Relaxed crystal structures

MgO (Pm-3m), relaxed in r2SCAN0:
{"group": "Pm-3m", "cell": {"a": 2.601}, "sites": [["Mg", "1a", 0, 0, 0], ["O", "1b", 0.5, 0.5, 0.5]]}

Mg15BeO16 (F-43m), relaxed in r2SCAN0:
{"group": "F-43m", "cell": {"a": 10.525}, "sites": [["Be", "4a", 0, 0, 0], ["Mg", "4b", 0.5, 0.5, 0.5], ["Mg", "4c", 0.25, 0.25, 0.25], ["Mg", "4d", 0.75, 0.75, 0.75], ["Mg", "24f", 0.2396, 0, 0], ["Mg", "24g", -0.0062, 0.25, 0.25], ["O", "16e", 0.0929, 0.0929, 0.0929], ["O", "16e", 0.3534, 0.3534, 0.3534], ["O", "16e", 0.6062, 0.6062, 0.6062], ["O", "16e", 0.8537, 0.8537, 0.8537]]}

MgO (I-43m), relaxed in r2SCAN0:
{"group": "I-43m", "cell": {"a": 5.278}, "sites": [["Mg", "2a", 0, 0, 0], ["Mg", "6b", 0, 0.5, 0.5], ["O", "8c", 0.2112, 0.2112, 0.2112]]}

Mg15BeO16 (F-43m), relaxed in LDA:
{"group": "F-43m", "cell": {"a": 10.496}, "sites": [["Be", "4a", 0, 0, 0], ["Mg", "4b", 0.5, 0.5, 0.5], ["Mg", "4c", 0.25, 0.25, 0.25], ["Mg", "4d", 0.75, 0.75, 0.75], ["Mg", "24f", 0.2399, 0, 0], ["Mg", "24g", -0.0059, 0.25, 0.25], ["O", "16e", 0.0931, 0.0931, 0.0931], ["O", "16e", 0.3539, 0.3539, 0.3539], ["O", "16e", 0.6066, 0.6066, 0.6066], ["O", "16e", 0.8542, 0.8542, 0.8542]]}

Mg15ZnO16 (F-43m), relaxed in r2SCAN0:
{"group": "F-43m", "cell": {"a": 10.563}, "sites": [["Zn", "4a", 0, 0, 0], ["Mg", "4b", 0.5, 0.5, 0.5], ["Mg", "4c", 0.25, 0.25, 0.25], ["Mg", "4d", 0.75, 0.75, 0.75], ["Mg", "24f", 0.2485, 0, 0], ["Mg", "24g", -0.0006, 0.25, 0.25], ["O", "16e", 0.1063, 0.1063, 0.1063], ["O", "16e", 0.3554, 0.3554, 0.3554], ["O", "16e", 0.6057, 0.6057, 0.6057], ["O", "16e", 0.8552, 0.8552, 0.8552]]}

Mg15PtO16 (P42/mmc), relaxed in r2SCAN0:
{"group": "P4_2/mmc", "cell": {"a": 7.594, "c": 10.609}, "sites": [["Pt", "2c", 0, 0.5, 0], ["Mg", "2a", 0, 0, 0], ["Mg", "2b", 0.5, 0.5, 0], ["Mg", "2d", 0, 0.5, 0.5], ["Mg", "2e", 0, 0, 0.25], ["Mg", "2f", 0.5, 0.5, 0.25], ["Mg", "4i", 0, 0.5, 0.2532], ["Mg", "8q", 0.2519, 0.2618, 0], ["Mg", "8n", 0.2554, 0.2554, 0.25], ["O", "8o", 0, 0.3016, 0.1282], ["O", "8o", 0, 0.1976, 0.3718], ["O", "8p", 0.5, 0.1982, 0.1251], ["O", "8p", 0.5, 0.309, 0.3687]]}

MgO (I4/mcm), relaxed in r2SCAN0:
{"group": "I4/mcm", "cell": {"a": 5.307, "c": 10.495}, "sites": [["Mg", "4a", 0, 0, 0.25], ["Mg", "4b", 0, 0.5, 0.25], ["Mg", "4c", 0, 0, 0], ["Mg", "4d", 0, 0.5, 0], ["O", "16l", 0.2012, 0.7012, 0.1262]]}

Mg15BeO16 (P42/nmc), relaxed in r2SCAN0:
{"group": "P4_2/nmc", "origin": 1, "cell": {"a": 7.279, "c": 16.033}, "sites": [["Be", "2a", 0, 0, 0], ["Mg", "2b", 0, 0, 0.5], ["Mg", "4c", 0, 0, 0.1502], ["Mg", "4d", 0, 0.5, 1.1042], ["Mg", "4d", 0, 0.5, 0.2898], ["Mg", "8e", 0.25, 0.25, 0.25], ["Mg", "8f", 0.2379, 0.2379, 0], ["O", "8g", 0, 0.1883, 0.0528], ["O", "8g", 0, 0.2971, 0.2141], ["O", "8g", 0, 0.2551, 0.5393], ["O", "8g", 0, 0.2484, 0.809]]}

Mg15NiO16 (P42/mmc), relaxed in r2SCAN0:
{"group": "P4_2/mmc", "cell": {"a": 7.506, "c": 10.491}, "sites": [["Ni", "2c", 0, 0.5, 0], ["Mg", "2a", 0, 0, 0], ["Mg", "2b", 0.5, 0.5, 0], ["Mg", "2d", 0, 0.5, 0.5], ["Mg", "2e", 0, 0, 0.25], ["Mg", "2f", 0.5, 0.5, 0.25], ["Mg", "4i", 0, 0.5, 0.2487], ["Mg", "8q", 0.2462, 0.2554, 0], ["Mg", "8n", 0.2506, 0.2506, 0.25], ["O", "8o", 0, 0.2988, 0.1251], ["O", "8o", 0, 0.2005, 0.3727], ["O", "8p", 0.5, 0.2014, 0.1271], ["O", "8p", 0.5, 0.2993, 0.3738]]}

Mg15BeO16 (P42/mmc), relaxed in r2SCAN0:
{"group": "P4_2/mmc", "cell": {"a": 7.503, "c": 10.466}, "sites": [["Be", "2c", 0, 0.5, 0], ["Mg", "2a", 0, 0, 0], ["Mg", "2b", 0.5, 0.5, 0], ["Mg", "2d", 0, 0.5, 0.5], ["Mg", "2e", 0, 0, 0.25], ["Mg", "2f", 0.5, 0.5, 0.25], ["Mg", "4i", 0, 0.5, 0.2476], ["Mg", "8q", 0.2369, 0.2715, 0], ["Mg", "8n", 0.255, 0.255, 0.25], ["O", "8o", 0, 0.3192, 0.1136], ["O", "8o", 0, 0.1972, 0.3686], ["O", "8p", 0.5, 0.2008, 0.1293], ["O", "8p", 0.5, 0.3032, 0.3737]]}

Mg15BeO16 (R3m), relaxed in r2SCAN0:
{"group": "R3m", "cell": {"a": 5.872, "c": 28.848}, "sites": [["Be", "3a", 0, 0, 0.9852], ["Mg", "3a", 0, 0, 0.25], ["Mg", "3a", 0, 0, 0.4987], ["Mg", "3a", 0, 0, 0.7502], ["Mg", "9b", 0.1638, 0.8362, 0.0815], ["Mg", "9b", 0.832, 0.168, 0.916], ["Mg", "9b", 0.8333, 0.1667, 0.1659], ["Mg", "9b", 0.1697, 0.8303, 0.3351], ["O", "3a", 0, 0, 0.1253], ["O", "3a", 0, 0, 0.3739], ["O", "3a", 0, 0, 0.6245], ["O", "3a", 0, 0, 0.875], ["O", "9b", 0.1553, 0.8447, 0.9601], ["O", "9b", 0.4989, 0.5011, 0.8759], ["O", "9b", 0.8328, 0.1672, 0.7919], ["O", "9b", 0.8314, 0.1686, 0.0419]]}

Mg15BeO16 (Cm), relaxed in r2SCAN0:
{"group": "Cm", "cell": {"a": 10.243, "b": 5.878, "c": 10.189, "beta": 109.42}, "sites": [["Be", "2a", 0.933, 0, 0.9803], ["Mg", "2a", 0.5032, 0, 0.0067], ["Mg", "4b", 0.2394, 0.241, 0.0011], ["Mg", "2a", 0.2456, 0, 0.246], ["Mg", "2a", 0.7507, 0, 0.2523], ["Mg", "4b", 0.0019, 0.2502, 0.2468], ["Mg", "2a", 0.0003, 0, 0.4994], ["Mg", "2a", 0.4993, 0, 0.4985], ["Mg", "4b", 0.25, 0.2502, 0.4992], ["Mg", "2a", 0.2492, 0, 0.7484], ["Mg", "2a", 0.7441, 0, 0.7457], ["Mg", "4b", 0.0012, 0.2444, 0.7534], ["O", "2a", 0.3736, 0, 0.1242], ["O", "2a", 0.8792, 0, 0.1122], ["O", "4b", 0.1295, 0.2584, 0.1305], ["O", "2a", 0.125, 0, 0.3751], ["O", "2a", 0.6255, 0, 0.377], ["O", "4b", 0.3763, 0.2511, 0.3747], ["O", "2a", 0.375, 0, 0.6294], ["O", "2a", 0.8746, 0, 0.6259], ["O", "4b", 0.1254, 0.2502, 0.6252], ["O", "2a", 0.1312, 0, 0.8688], ["O", "2a", 0.6209, 0, 0.875], ["O", "4b", 0.8789, 0.2288, 0.8842]]}
